Relaxed surfaces of PbZrO4 (P2/c)

Miller indices refer to the conventional cell with roughly a = 5.0 Å, b = 5.9 Å, c = 5.4 Å, beta = 90.5°. A slab's termination, or an adsorbate's site, needn't be the most stable one. Unless it was free, the lattice is the bulk crystal's, which may come from another functional.

A (010) slab (24 O, 6 Pb and 6 Zr atoms), relaxed in r2SCAN with the first 16 atoms held:
36
Lattice="4.9993 0 0 0.0145 5.3592 0 0 0 31.376" pbc="T T F"
O 3.667 0.435 12.109
O 1.34 2.244 12.109
O 3.674 3.115 13.384
O 1.347 4.924 13.384
Pb 2.503 1.34 13.799
Zr 0.011 4.019 14.656
O 3.899 0.384 15.101
O 1.108 2.296 15.101
O 3.906 3.063 16.275
O 1.115 4.976 16.275
Zr 0.004 1.34 16.721
Pb 2.511 4.019 17.577
O 3.667 0.435 17.993
O 1.34 2.244 17.993
O 3.674 3.115 19.267
O 1.347 4.924 19.267
O 3.75 2.896 7.52
O 1.271 5.142 7.52
Pb 2.503 1.34 8.048
Zr 0.011 4.019 8.714
O 3.885 0.324 9.256
O 1.121 2.355 9.256
O 3.906 3.056 10.383
O 1.115 4.982 10.383
Zr 0.004 1.34 10.855
Pb 2.511 4.019 11.677
Pb 2.503 1.34 19.699
Zr 0.011 4.019 20.521
O 3.898 0.377 20.993
O 1.108 2.303 20.993
O 3.893 3.004 22.12
O 1.128 5.035 22.12
Zr 0.004 1.34 22.662
Pb 2.511 4.019 23.328
O 3.743 0.217 23.856
O 1.264 2.463 23.856
